Relaxed structures from a DFT study of an adatom of Sn on free-standing monolayer 1T-SnSe2

They can include metastable forms and reference structures, such as a clean host or a free molecule. Learned potentials proposed many of the starting structures, and made any amorphous part.

A slab (Se72Sn37, charge -1, net moment 3 μB), relaxed in r2SCAN+rVV10:
109
Lattice="22.8928 0 0 -11.4464 19.8258 0 0 0 19" pbc="T T F"
Se 3.885 4.446 7.029
Se 15.194 4.447 7.026
Se 9.541 14.243 7.03
Se 1.883 1.096 7.15
Se 5.727 1.095 7.12
Se 9.539 1.098 7.129
Se 13.352 1.095 7.116
Se 17.198 1.097 7.144
Se 7.654 4.403 7.097
Se 11.426 4.404 7.096
Se 19.099 4.386 7.149
Se -1.906 7.706 7.145
Se 1.903 7.716 7.119
Se 5.732 7.731 7.096
Se 9.54 7.711 7.092
Se 13.348 7.732 7.098
Se 17.177 7.717 7.12
Se -3.806 11.017 7.15
Se -0.008 11.016 7.148
Se 3.813 11.017 7.128
Se 7.62 10.998 7.096
Se 11.461 10.999 7.098
Se 15.267 11.018 7.132
Se -5.716 14.326 7.15
Se 1.903 14.325 7.146
Se 5.717 14.321 7.116
Se 13.363 14.322 7.121
Se -7.633 17.626 7.145
Se -3.817 17.615 7.149
Se 0.003 17.615 7.146
Se 3.82 17.625 7.14
Se 7.643 17.649 7.146
Se 11.44 17.649 7.15
Se 20.988 1.103 7.238
Se -0.018 4.385 7.152
Se -1.907 14.319 7.156
Sn 2.049 3.385 8.557
Sn 17.031 3.386 8.552
Sn 9.54 16.365 8.559
Sn 5.764 3.307 8.674
Sn 9.54 3.304 8.697
Sn 13.317 3.307 8.672
Sn -3.823 6.631 8.72
Sn 0.01 6.63 8.721
Sn 3.838 6.642 8.674
Sn 7.64 6.614 8.678
Sn 11.441 6.614 8.678
Sn 15.242 6.642 8.674
Sn -5.721 9.922 8.717
Sn -1.906 9.919 8.732
Sn 1.908 9.922 8.715
Sn 5.724 9.914 8.695
Sn 9.54 9.906 8.678
Sn 13.356 9.914 8.698
Sn -7.622 13.215 8.717
Sn -3.812 13.219 8.736
Sn 0 13.219 8.734
Sn 3.81 13.215 8.712
Sn 7.616 13.185 8.671
Sn 11.465 13.185 8.675
Sn -9.523 16.504 8.721
Sn -5.717 16.519 8.733
Sn -1.906 16.52 8.735
Sn 1.905 16.519 8.728
Sn 5.71 16.504 8.715
Sn -11.412 19.807 8.749
Sn -7.606 19.823 8.72
Sn -3.807 19.821 8.716
Sn -0.005 19.822 8.714
Sn 3.794 19.823 8.714
Sn 7.6 19.807 8.745
Sn -1.907 3.342 8.753
Se 3.806 2.238 10.246
Se 15.275 2.237 10.241
Se 1.934 5.481 10.246
Se 5.725 5.508 10.248
Se 13.355 5.508 10.247
Se 17.146 5.48 10.244
Se 9.539 12.117 10.248
Se 7.666 15.414 10.244
Se 11.412 15.414 10.247
Se 7.632 2.214 10.283
Se 11.449 2.213 10.281
Se -1.906 5.519 10.319
Se 9.54 5.509 10.264
Se -3.82 8.809 10.309
Se 0.008 8.809 10.308
Se 3.826 8.807 10.282
Se 7.633 8.812 10.263
Se 11.447 8.812 10.265
Se 15.255 8.806 10.284
Se -5.726 12.114 10.308
Se -1.906 12.11 10.317
Se 1.915 12.115 10.305
Se 5.734 12.113 10.28
Se 13.346 12.112 10.284
Se -7.635 15.418 10.31
Se -3.819 15.424 10.317
Se 0.008 15.424 10.315
Se 3.823 15.418 10.304
Se -9.527 18.72 10.317
Se -5.722 18.732 10.309
Se -1.905 18.73 10.306
Se 1.91 18.732 10.304
Se 5.715 18.72 10.312
Se 0.004 2.203 10.402
Se 19.076 2.201 10.4
Se 9.539 18.718 10.396
Sn 20.986 1.097 11.974

A slab (Se72Sn37, charge -1, net moment 1 μB), relaxed in r2SCAN+rVV10:
109
Lattice="22.8928 0 0 -11.4464 19.8258 0 0 0 19" pbc="T T F"
Se 5.797 1.136 7.028
Se 17.1 1.143 7.035
Se 11.455 10.935 7.028
Se 1.87 1.099 7.131
Se 9.55 1.107 7.09
Se 13.348 1.099 7.091
Se 21.027 1.089 7.131
Se 0.01 4.388 7.123
Se 3.808 4.415 7.103
Se 7.648 4.416 7.089
Se 11.442 4.41 7.092
Se 15.263 4.416 7.092
Se 19.073 4.415 7.107
Se -1.912 7.717 7.121
Se 1.914 7.71 7.117
Se 5.713 7.717 7.109
Se 9.54 7.693 7.089
Se 13.357 7.7 7.092
Se 17.184 7.711 7.112
Se -3.803 11.011 7.119
Se -0.005 11.019 7.122
Se 3.82 11.01 7.116
Se 7.622 11.019 7.102
Se 15.261 11.019 7.104
Se -5.74 14.329 7.123
Se -1.898 14.312 7.118
Se 1.9 14.32 7.118
Se 5.746 14.321 7.121
Se 13.373 14.344 7.124
Se 9.524 14.354 7.13
Se -7.643 17.597 7.123
Se -3.819 17.624 7.102
Se 0.008 17.613 7.108
Se 3.807 17.625 7.104
Se 7.664 17.596 7.13
Se 11.433 17.633 7.223
Sn 3.943 0.07 8.563
Sn 18.955 0.072 8.57
Sn 11.451 13.074 8.563
Sn 0.003 0.044 8.724
Sn 7.668 0.001 8.663
Sn 11.448 -0.002 8.686
Sn 15.23 0.001 8.666
Sn -1.916 3.325 8.704
Sn 1.921 3.326 8.703
Sn 5.743 3.333 8.664
Sn 9.547 3.308 8.674
Sn 13.35 3.308 8.676
Sn 17.154 3.334 8.668
Sn -3.812 6.618 8.695
Sn 0.002 6.612 8.702
Sn 3.817 6.617 8.69
Sn 7.632 6.61 8.686
Sn 11.449 6.601 8.675
Sn 15.266 6.61 8.689
Sn -5.714 9.911 8.694
Sn -1.904 9.915 8.702
Sn 1.908 9.914 8.698
Sn 5.718 9.91 8.689
Sn 9.525 9.884 8.663
Sn 13.373 9.883 8.664
Sn -7.616 13.199 8.7
Sn -3.811 13.216 8.703
Sn 0.002 13.215 8.7
Sn 3.815 13.216 8.699
Sn 7.62 13.197 8.701
Sn -9.498 16.5 8.717
Sn -5.699 16.52 8.7
Sn -1.9 16.517 8.691
Sn 1.903 16.516 8.691
Sn 5.702 16.521 8.701
Sn 9.503 16.499 8.723
Se 3.835 2.206 10.241
Se 7.639 2.198 10.238
Se 15.271 2.198 10.241
Se 19.047 2.207 10.245
Se 11.456 8.809 10.239
Se 9.546 12.1 10.24
Se 13.352 12.091 10.238
Se -5.701 18.742 10.238
Se 5.705 18.75 10.243
Se 0.011 2.21 10.294
Se 11.442 2.211 10.259
Se -1.922 5.509 10.286
Se 1.929 5.502 10.283
Se 5.72 5.504 10.266
Se 9.552 5.501 10.257
Se 13.345 5.509 10.26
Se 17.178 5.498 10.268
Se -3.806 8.808 10.279
Se -0.002 8.816 10.282
Se 3.825 8.808 10.275
Se 7.633 8.818 10.265
Se 15.251 8.817 10.269
Se -5.737 12.113 10.285
Se -1.898 12.113 10.282
Se 1.904 12.119 10.28
Se 5.74 12.104 10.281
Se -7.607 15.408 10.292
Se -3.817 15.436 10.284
Se 0.009 15.416 10.276
Se 3.809 15.434 10.283
Se 7.631 15.409 10.292
Se -1.917 18.733 10.266
Se 1.921 18.724 10.266
Se 11.435 15.432 10.372
Se -9.553 18.73 10.372
Se 9.556 18.716 10.368
Sn 11.454 17.621 11.972

A slab (Se72Sn37, charge -2), relaxed in r2SCAN+rVV10:
109
Lattice="22.8928 0 0 -11.4464 19.8258 0 0 0 19" pbc="T T F"
Se 5.781 1.132 7.03
Se 17.11 1.137 7.032
Se 11.45 10.953 7.028
Se 9.542 1.105 7.07
Se 13.346 1.087 7.065
Se 0.015 4.402 7.145
Se 3.79 4.426 7.122
Se 7.638 4.43 7.081
Se 11.43 4.419 7.062
Se 15.272 4.424 7.067
Se 19.074 4.423 7.107
Se -1.908 7.72 7.132
Se 1.906 7.707 7.14
Se 5.702 7.722 7.125
Se 9.525 7.694 7.081
Se 13.354 7.707 7.071
Se 17.186 7.71 7.1
Se -3.799 11.022 7.12
Se -0.012 11.024 7.136
Se 3.816 11.019 7.137
Se 7.604 11.031 7.118
Se 15.25 11.035 7.099
Se -5.746 14.332 7.128
Se -1.904 14.302 7.119
Se 1.899 14.314 7.128
Se 5.738 14.31 7.14
Se 13.361 14.339 7.135
Se -7.644 17.614 7.135
Se -3.837 17.629 7.098
Se 0.008 17.613 7.096
Se 3.802 17.623 7.103
Se 7.667 17.601 7.149
Se 1.869 1.103 7.157
Se 21.026 1.084 7.153
Se 9.518 14.354 7.153
Se 11.415 17.647 7.246
Sn 3.94 0.074 8.579
Sn 18.953 0.073 8.589
Sn 13.347 3.311 8.644
Sn 11.446 13.077 8.577
Sn 7.663 0.005 8.655
Sn 11.445 0 8.662
Sn 15.227 0.002 8.655
Sn -1.918 3.329 8.722
Sn 1.917 3.331 8.731
Sn 5.738 3.337 8.671
Sn 9.543 3.312 8.65
Sn 17.153 3.336 8.657
Sn -3.816 6.621 8.695
Sn -0.003 6.616 8.726
Sn 3.812 6.621 8.714
Sn 7.627 6.613 8.685
Sn 11.445 6.605 8.651
Sn 15.263 6.613 8.665
Sn -5.72 9.916 8.688
Sn -1.91 9.919 8.712
Sn 1.903 9.918 8.722
Sn 5.712 9.913 8.712
Sn 9.52 9.887 8.669
Sn 13.367 9.886 8.655
Sn -7.623 13.205 8.708
Sn -3.818 13.221 8.706
Sn -0.005 13.219 8.71
Sn 3.809 13.219 8.721
Sn 7.614 13.199 8.725
Sn -9.505 16.505 8.735
Sn -5.707 16.524 8.708
Sn -1.907 16.52 8.686
Sn 1.898 16.518 8.69
Sn 5.699 16.522 8.717
Sn 0.001 0.049 8.753
Sn 9.498 16.5 8.751
Se 7.652 2.197 10.231
Se 11.437 2.209 10.232
Se 15.267 2.2 10.222
Se 9.553 5.502 10.239
Se 13.344 5.516 10.232
Se 11.462 8.798 10.23
Se 13.347 12.087 10.243
Se -5.699 18.751 10.244
Se 0.013 2.214 10.323
Se 3.833 2.201 10.262
Se 19.03 2.21 10.257
Se -1.931 5.523 10.302
Se 1.923 5.51 10.31
Se 5.727 5.514 10.278
Se 17.164 5.502 10.256
Se -3.812 8.807 10.283
Se -0.017 8.817 10.304
Se 3.826 8.806 10.301
Se 7.63 8.809 10.276
Se 15.239 8.808 10.256
Se -5.741 12.121 10.288
Se -1.908 12.12 10.29
Se 1.896 12.132 10.301
Se 5.732 12.107 10.305
Se 9.547 12.105 10.258
Se -7.597 15.401 10.309
Se -3.825 15.435 10.287
Se 0.007 15.42 10.279
Se 3.793 15.435 10.297
Se 7.626 15.403 10.319
Se -1.914 18.749 10.254
Se 1.911 18.735 10.253
Se 5.692 18.764 10.254
Se 11.42 15.42 10.404
Se -9.553 18.75 10.405
Se 9.544 18.725 10.398
Sn 11.451 17.618 11.972

A slab (Se72Sn37, charge -2), relaxed in r2SCAN+rVV10:
109
Lattice="22.8928 0 0 -11.4464 19.8258 0 0 0 19" pbc="T T F"
Se 9.558 1.107 7.344
Se 3.814 4.385 7.344
Se 7.633 4.403 7.34
Se 11.448 4.383 7.337
Se 15.269 4.4 7.346
Se -1.89 7.721 7.337
Se 1.892 7.718 7.331
Se 5.739 7.72 7.339
Se 9.523 7.72 7.344
Se 13.37 7.72 7.335
Se 17.157 7.718 7.327
Se -3.812 11.016 7.34
Se -0.001 10.997 7.34
Se 15.265 11.009 7.349
Se -1.921 14.326 7.338
Se -3.817 17.605 7.35
Se 1.922 1.105 7.4
Se 5.706 1.107 7.355
Se 13.35 1.1 7.361
Se 17.198 1.095 7.415
Se -0.007 4.405 7.36
Se 19.089 4.388 7.358
Se 3.811 11.024 7.359
Se 7.632 11.003 7.392
Se 11.441 11.025 7.393
Se 9.549 14.232 7.437
Se -5.714 14.322 7.356
Se 1.927 14.318 7.365
Se 13.321 14.338 7.443
Se -7.639 17.626 7.405
Se 0.007 17.62 7.356
Se 3.832 17.6 7.417
Se 11.528 17.659 7.439
Se 20.962 1.094 7.459
Se 5.715 14.341 7.459
Se 7.547 17.673 7.469
Sn 9.549 16.517 8.719
Sn 7.638 0.003 8.933
Sn 11.447 0.001 8.935
Sn 1.921 3.332 8.942
Sn 5.731 3.306 8.928
Sn 9.543 3.302 8.918
Sn 13.354 3.304 8.928
Sn 17.164 3.329 8.945
Sn -3.814 6.615 8.916
Sn 0.004 6.614 8.919
Sn 3.814 6.61 8.916
Sn 7.634 6.601 8.921
Sn 11.448 6.602 8.919
Sn 15.268 6.609 8.91
Sn -5.719 9.91 8.913
Sn -1.907 9.912 8.915
Sn 1.905 9.907 8.92
Sn 5.706 9.887 8.937
Sn 13.372 9.89 8.931
Sn -3.811 13.215 8.921
Sn -0.005 13.213 8.925
Sn -5.695 16.518 8.945
Sn -1.905 16.516 8.925
Sn 3.837 0.012 8.97
Sn 15.249 0.008 8.982
Sn 0.036 0.06 9.045
Sn -1.905 3.33 8.971
Sn 9.539 9.888 8.957
Sn -7.614 13.207 8.962
Sn 3.795 13.202 8.972
Sn 7.597 13.157 9.041
Sn 11.477 13.162 9.036
Sn -9.476 16.523 9.042
Sn 1.884 16.515 8.953
Sn 19.052 0.054 9.07
Sn 5.665 16.517 9.07
Se 3.837 2.22 10.524
Se 7.645 2.226 10.504
Se 11.441 2.208 10.502
Se 15.249 2.239 10.532
Se -1.889 5.532 10.52
Se 1.908 5.525 10.507
Se 5.742 5.5 10.5
Se 9.527 5.488 10.496
Se 13.375 5.502 10.496
Se 17.149 5.527 10.504
Se -3.811 8.83 10.495
Se -0.003 8.812 10.496
Se 3.803 8.804 10.506
Se 7.628 8.783 10.515
Se 11.455 8.8 10.515
Se 15.278 8.788 10.496
Se -5.685 12.092 10.516
Se -1.923 12.1 10.5
Se 1.899 12.087 10.523
Se -3.788 15.414 10.509
Se -0.024 15.428 10.515
Se -5.711 18.724 10.529
Se -1.889 18.713 10.508
Se 1.872 18.721 10.537
Se 0.048 2.301 10.563
Se 19.036 2.284 10.567
Se 5.664 12.025 10.559
Se 13.379 12.028 10.553
Se 9.558 12.07 10.586
Se -7.544 15.438 10.561
Se 3.727 15.412 10.571
Se -9.491 18.732 10.594
Se 5.717 18.73 10.619
Se 7.23 15.18 10.836
Se 11.836 15.192 10.799
Se 9.542 19.191 10.835
Sn 9.511 16.533 11.673

A slab (Se72Sn37, charge -2), relaxed in r2SCAN+rVV10:
109
Lattice="22.8928 0 0 -11.4464 19.8258 0 0 0 19" pbc="T T F"
Se 2.136 1.238 7.639
Se 20.743 1.227 7.628
Se 11.45 17.344 7.647
Se 5.77 1.084 7.907
Se 9.529 1.091 7.919
Se 13.35 1.092 7.912
Se 17.111 1.082 7.892
Se -0.001 4.412 7.942
Se 7.646 4.416 7.9
Se 11.443 4.421 7.919
Se 15.239 4.418 7.893
Se 3.832 4.462 7.902
Se 19.061 4.463 7.89
Se -1.914 7.705 7.938
Se 1.911 7.706 7.938
Se 5.715 7.713 7.918
Se 9.551 7.704 7.923
Se 13.34 7.704 7.925
Se 17.174 7.713 7.921
Se -3.817 11.017 7.935
Se -0.004 11.031 7.935
Se 3.812 11.016 7.925
Se 7.626 11.022 7.923
Se 11.448 10.995 7.91
Se 15.265 11.021 7.933
Se -1.899 14.306 7.939
Se 1.889 14.307 7.931
Se 5.728 14.313 7.939
Se 9.499 14.277 7.91
Se 13.395 14.272 7.917
Se -3.824 17.626 7.947
Se -0.006 17.618 7.924
Se 3.814 17.627 7.934
Se 7.627 17.615 7.949
Se -5.732 14.314 7.956
Se -7.629 17.615 7.959
Sn 11.441 19.822 8.146
Sn 3.902 -0.001 9.506
Sn 7.662 -0.002 9.509
Sn 11.442 -0.001 9.504
Sn 15.22 -0.001 9.496
Sn 5.749 3.322 9.47
Sn 9.543 3.308 9.501
Sn 13.344 3.308 9.496
Sn 17.138 3.319 9.456
Sn 1.953 3.387 9.502
Sn 20.934 3.384 9.486
Sn -0.002 6.642 9.539
Sn 3.833 6.642 9.503
Sn 7.638 6.614 9.501
Sn 11.444 6.608 9.508
Sn 15.252 6.611 9.504
Sn 19.056 6.64 9.503
Sn -1.909 9.919 9.517
Sn 1.906 9.921 9.512
Sn 5.722 9.914 9.509
Sn 9.537 9.904 9.508
Sn 13.352 9.902 9.514
Sn 17.168 9.91 9.518
Sn -3.81 13.21 9.526
Sn -0.003 13.216 9.514
Sn 3.805 13.213 9.512
Sn 7.609 13.185 9.51
Sn 11.445 13.182 9.48
Sn 15.279 13.182 9.524
Sn 9.487 16.439 9.51
Sn 13.401 16.436 9.517
Sn -1.903 16.515 9.517
Sn 1.897 16.516 9.508
Sn 5.691 16.503 9.541
Sn 7.53 19.822 9.498
Sn -5.696 16.503 9.554
Sn 22.882 -0.001 10.852
Se 19.073 2.204 11.045
Se 3.814 2.205 11.058
Se 7.624 2.196 11.074
Se 11.445 2.203 11.086
Se 15.263 2.194 11.063
Se -1.949 5.54 11.099
Se 1.947 5.549 11.105
Se 5.714 5.509 11.072
Se 9.55 5.514 11.084
Se 13.338 5.51 11.082
Se 17.176 5.502 11.069
Se -3.821 8.797 11.1
Se 0.001 8.827 11.115
Se 3.818 8.803 11.094
Se 7.63 8.808 11.093
Se 11.443 8.791 11.09
Se 15.257 8.804 11.099
Se -5.732 12.112 11.11
Se -1.894 12.121 11.103
Se 1.895 12.122 11.096
Se 5.728 12.115 11.097
Se 9.53 12.123 11.081
Se 13.354 12.118 11.088
Se -7.617 15.364 11.123
Se -3.8 15.41 11.124
Se 0 15.406 11.096
Se 3.793 15.409 11.112
Se 7.614 15.366 11.111
Se 11.439 15.414 11.068
Se -5.676 18.742 11.113
Se -1.914 18.734 11.096
Se 1.908 18.733 11.089
Se 5.663 18.742 11.102
Se -0.008 2.474 11.358
Se -9.314 18.589 11.372
Se 9.295 18.59 11.37

A slab (Se72Sn37, charge -2, net moment 2 μB), relaxed in r2SCAN+rVV10:
109
Lattice="22.8928 0 0 -11.4464 19.8258 0 0 0 19" pbc="T T F"
Se 9.542 1.107 7.341
Se 3.811 4.398 7.345
Se 7.64 4.402 7.341
Se 11.445 4.403 7.341
Se 15.274 4.399 7.345
Se -1.905 7.716 7.335
Se 1.911 7.709 7.327
Se 5.729 7.719 7.342
Se 13.357 7.72 7.345
Se 17.173 7.71 7.33
Se -3.807 11.011 7.336
Se -0.003 11.011 7.333
Se -1.905 14.319 7.328
Se -3.822 17.619 7.346
Se 0.013 17.62 7.343
Se 1.905 1.097 7.408
Se 5.72 1.097 7.356
Se 13.364 1.098 7.353
Se 17.181 1.098 7.405
Se -0.002 4.399 7.359
Se 19.086 4.4 7.359
Se 9.543 7.717 7.353
Se 3.821 11.021 7.352
Se 7.636 11.022 7.402
Se 11.45 11.023 7.406
Se 15.263 11.022 7.359
Se 9.543 14.228 7.45
Se -5.728 14.317 7.36
Se 1.918 14.317 7.353
Se -7.634 17.619 7.409
Se 3.827 17.62 7.402
Se 7.556 17.67 7.449
Se 20.989 1.084 7.457
Se 5.743 14.328 7.45
Se 13.342 14.328 7.458
Se 11.53 17.669 7.453
Sn 9.542 16.522 8.721
Sn 7.639 0.003 8.929
Sn 11.447 0.003 8.927
Sn 1.921 3.33 8.944
Sn 5.731 3.306 8.928
Sn 9.543 3.304 8.918
Sn 13.353 3.306 8.928
Sn 17.163 3.33 8.943
Sn -3.813 6.614 8.917
Sn 0.005 6.614 8.916
Sn 3.816 6.611 8.914
Sn 7.635 6.604 8.926
Sn 11.45 6.604 8.928
Sn 15.269 6.61 8.917
Sn -5.715 9.909 8.917
Sn -1.904 9.913 8.909
Sn 1.907 9.909 8.912
Sn 5.71 9.892 8.938
Sn 13.375 9.891 8.944
Sn -3.807 13.215 8.917
Sn -0.002 13.215 8.913
Sn -5.692 16.517 8.945
Sn -1.904 16.518 8.915
Sn 1.884 16.517 8.938
Sn 3.838 0.011 8.975
Sn 15.247 0.011 8.971
Sn -1.904 3.328 8.971
Sn 9.542 9.891 8.97
Sn -7.607 13.205 8.972
Sn 3.799 13.205 8.963
Sn 7.602 13.162 9.048
Sn 5.663 16.521 9.049
Sn 0.035 0.055 9.056
Sn 19.05 0.055 9.053
Sn 11.482 13.163 9.054
Sn -9.472 16.521 9.057
Se 3.834 2.226 10.528
Se 7.65 2.212 10.502
Se 11.436 2.211 10.501
Se 15.251 2.224 10.526
Se -1.904 5.54 10.519
Se 1.922 5.53 10.504
Se 5.724 5.51 10.5
Se 9.542 5.49 10.5
Se 13.36 5.509 10.502
Se 17.163 5.528 10.506
Se -3.802 8.817 10.493
Se -0.006 8.818 10.491
Se 3.806 8.793 10.501
Se 7.622 8.789 10.523
Se 11.461 8.788 10.526
Se 15.279 8.792 10.506
Se -5.692 12.1 10.52
Se -1.903 12.105 10.491
Se 1.885 12.1 10.513
Se -3.787 15.418 10.505
Se -0.019 15.418 10.502
Se -5.692 18.726 10.529
Se -1.903 18.721 10.501
Se 1.886 18.725 10.524
Se 0.054 2.285 10.565
Se 19.03 2.284 10.564
Se 5.681 12.032 10.558
Se 13.402 12.031 10.565
Se 9.541 12.082 10.601
Se -7.531 15.422 10.566
Se 3.724 15.422 10.558
Se -9.505 18.741 10.606
Se 5.697 18.74 10.601
Se 7.232 15.187 10.822
Se 11.85 15.189 10.829
Se 9.542 19.187 10.828
Sn 9.54 16.521 11.673

A slab (Se72Sn37), relaxed in HSE06:
109
Lattice="22.9362 0 0 -11.4681 19.8634 0 0 0 19" pbc="T T F"
Se 9.557 1.1 7.343
Se 7.643 4.416 7.343
Se 11.472 4.416 7.343
Se -1.911 7.721 7.335
Se 1.911 7.725 7.332
Se 17.203 7.725 7.332
Se -3.825 11.037 7.335
Se 0.004 11.037 7.335
Se -1.911 14.346 7.332
Se -3.828 17.657 7.35
Se 1.899 1.084 7.428
Se 5.726 1.099 7.362
Se 13.388 1.099 7.364
Se 17.215 1.084 7.43
Se -0.013 4.41 7.365
Se 3.821 4.409 7.35
Se 15.294 4.409 7.351
Se 19.127 4.41 7.366
Se 5.738 7.729 7.35
Se 9.557 7.734 7.363
Se 13.377 7.729 7.351
Se 3.82 11.048 7.365
Se 15.295 11.049 7.365
Se 7.656 11.055 7.428
Se 11.458 11.056 7.428
Se -5.744 14.336 7.365
Se 1.922 14.337 7.365
Se -7.668 17.656 7.428
Se 0.006 17.657 7.351
Se 3.846 17.656 7.429
Se 21.025 1.086 7.485
Se 9.557 14.246 7.486
Se 5.75 14.355 7.484
Se 13.365 14.354 7.483
Se 7.56 17.706 7.487
Se 11.554 17.706 7.485
Sn 9.557 16.553 8.735
Sn 7.65 0.004 8.915
Sn 11.464 0.004 8.916
Sn 1.922 3.338 8.937
Sn 5.74 3.313 8.915
Sn 9.557 3.311 8.903
Sn 13.374 3.313 8.916
Sn 17.192 3.338 8.939
Sn -3.824 6.627 8.901
Sn 0.002 6.627 8.901
Sn 3.819 6.623 8.901
Sn 7.647 6.615 8.915
Sn 11.467 6.616 8.915
Sn 15.295 6.623 8.902
Sn -5.729 9.927 8.901
Sn -1.911 9.932 8.891
Sn 1.907 9.927 8.901
Sn 5.716 9.909 8.937
Sn 13.399 9.909 8.937
Sn -3.816 13.24 8.901
Sn -0.006 13.24 8.901
Sn -5.704 16.548 8.936
Sn -1.911 16.548 8.901
Sn 1.882 16.548 8.938
Sn 3.843 0.012 8.97
Sn 15.27 0.012 8.972
Sn -1.911 3.338 8.965
Sn 9.557 9.908 8.971
Sn -7.622 13.229 8.965
Sn 3.799 13.228 8.964
Sn 0.027 0.057 9.071
Sn 19.087 0.057 9.072
Sn 7.61 13.19 9.071
Sn 11.504 13.191 9.07
Sn -9.494 16.548 9.07
Sn 5.671 16.548 9.072
Se 3.849 2.227 10.503
Se 7.654 2.212 10.471
Se 11.459 2.212 10.471
Se 15.265 2.227 10.504
Se 0.045 2.299 10.547
Se 19.069 2.299 10.548
Se 5.732 5.519 10.469
Se 9.557 5.508 10.471
Se 13.382 5.519 10.47
Se -1.911 5.553 10.488
Se 1.922 5.551 10.477
Se 17.192 5.551 10.478
Se -3.819 8.83 10.46
Se -0.003 8.83 10.46
Se 3.799 8.803 10.476
Se 7.642 8.796 10.503
Se 11.473 8.796 10.503
Se 15.315 8.803 10.477
Se -5.703 12.121 10.488
Se -1.911 12.135 10.46
Se 1.881 12.121 10.488
Se 5.677 12.054 10.547
Se 13.437 12.053 10.546
Se -7.543 15.443 10.546
Se -3.788 15.442 10.476
Se -0.034 15.441 10.477
Se 3.72 15.442 10.547
Se -5.704 18.772 10.502
Se -1.912 18.757 10.469
Se 1.881 18.773 10.504
Se 9.557 12.099 10.592
Se -9.522 18.78 10.591
Se 5.7 18.78 10.593
Se 7.209 15.198 10.826
Se 11.905 15.197 10.824
Se 9.557 19.262 10.826
Sn 9.557 16.552 11.668

A slab (Se72Sn37, charge +2), relaxed in rev-vdW-DF2:
109
Lattice="23.0873 0 0 -11.5437 19.9942 0 0 0 19" pbc="T T F"
Se 3.922 4.484 6.913
Se 15.32 4.485 6.913
Se 9.621 14.354 6.911
Se 5.761 1.098 7.018
Se 9.621 1.103 7.013
Se 13.481 1.099 7.018
Se 7.714 4.438 6.973
Se 11.527 4.438 6.972
Se 1.909 7.77 7.019
Se 5.778 7.792 6.973
Se 9.621 7.774 6.961
Se 13.464 7.792 6.973
Se 17.333 7.77 7.018
Se -3.84 11.104 7.038
Se -0.006 11.104 7.038
Se 3.843 11.11 7.013
Se 7.685 11.094 6.972
Se 11.558 11.094 6.972
Se 15.399 11.11 7.014
Se -5.769 14.447 7.037
Se -1.923 14.439 7.042
Se 1.924 14.447 7.037
Se 5.769 14.455 7.018
Se 13.473 14.455 7.017
Se -3.852 17.767 7.037
Se 0.008 17.767 7.037
Se 1.861 1.104 7.106
Se 17.38 1.103 7.106
Se -0.037 4.391 7.107
Se 19.277 4.391 7.107
Se -1.923 7.752 7.056
Se -7.713 17.783 7.054
Se 3.869 17.783 7.055
Se 7.724 17.83 7.106
Se 11.52 17.83 7.105
Se 21.165 1.11 7.239
Sn 2.086 3.425 8.473
Sn 17.155 3.425 8.473
Sn 9.621 16.474 8.471
Sn 5.821 3.336 8.579
Sn 9.621 3.332 8.598
Sn 13.421 3.336 8.579
Sn 3.878 6.703 8.579
Sn 7.707 6.669 8.569
Sn 11.535 6.669 8.569
Sn 15.365 6.703 8.58
Sn -5.77 10.008 8.626
Sn -1.923 10.007 8.65
Sn 1.925 10.008 8.626
Sn 5.774 9.996 8.598
Sn 9.621 9.985 8.569
Sn 13.469 9.996 8.599
Sn -7.684 13.323 8.625
Sn -3.843 13.33 8.645
Sn -0.002 13.33 8.645
Sn 3.839 13.323 8.625
Sn 7.677 13.285 8.579
Sn 11.565 13.284 8.578
Sn -5.761 16.655 8.648
Sn -1.923 16.657 8.645
Sn 1.916 16.655 8.649
Sn -3.837 19.987 8.625
Sn -0.008 19.987 8.625
Sn -3.857 6.69 8.657
Sn 0.01 6.69 8.657
Sn -9.601 16.639 8.656
Sn 5.755 16.64 8.656
Sn -7.667 19.988 8.657
Sn 3.822 19.989 8.656
Sn -1.923 3.357 8.781
Sn -11.52 19.98 8.78
Sn 7.675 19.981 8.78
Se 7.696 2.226 10.212
Se 11.547 2.227 10.212
Se 3.834 2.265 10.187
Se 15.408 2.265 10.187
Se 1.956 5.517 10.187
Se 17.285 5.519 10.188
Se 5.776 5.555 10.17
Se 9.621 5.56 10.182
Se 13.466 5.555 10.17
Se 3.854 8.881 10.212
Se 7.703 8.882 10.182
Se 11.539 8.882 10.182
Se 15.388 8.881 10.213
Se -5.774 12.216 10.238
Se 1.929 12.216 10.238
Se 5.779 12.216 10.212
Se 9.622 12.214 10.17
Se 13.463 12.216 10.212
Se -7.695 15.541 10.249
Se 3.85 15.541 10.25
Se 7.744 15.541 10.186
Se 11.499 15.541 10.186
Se -5.762 18.887 10.25
Se -1.922 18.887 10.237
Se 1.918 18.888 10.25
Se -1.924 5.582 10.298
Se -3.855 8.89 10.251
Se 0.01 8.889 10.251
Se -1.923 12.218 10.252
Se -3.847 15.55 10.251
Se 0.001 15.55 10.252
Se -9.592 18.868 10.296
Se 5.749 18.867 10.297
Se 0.001 2.221 10.427
Se 19.24 2.22 10.427
Se 9.624 18.882 10.427
Sn 21.166 1.109 12.089
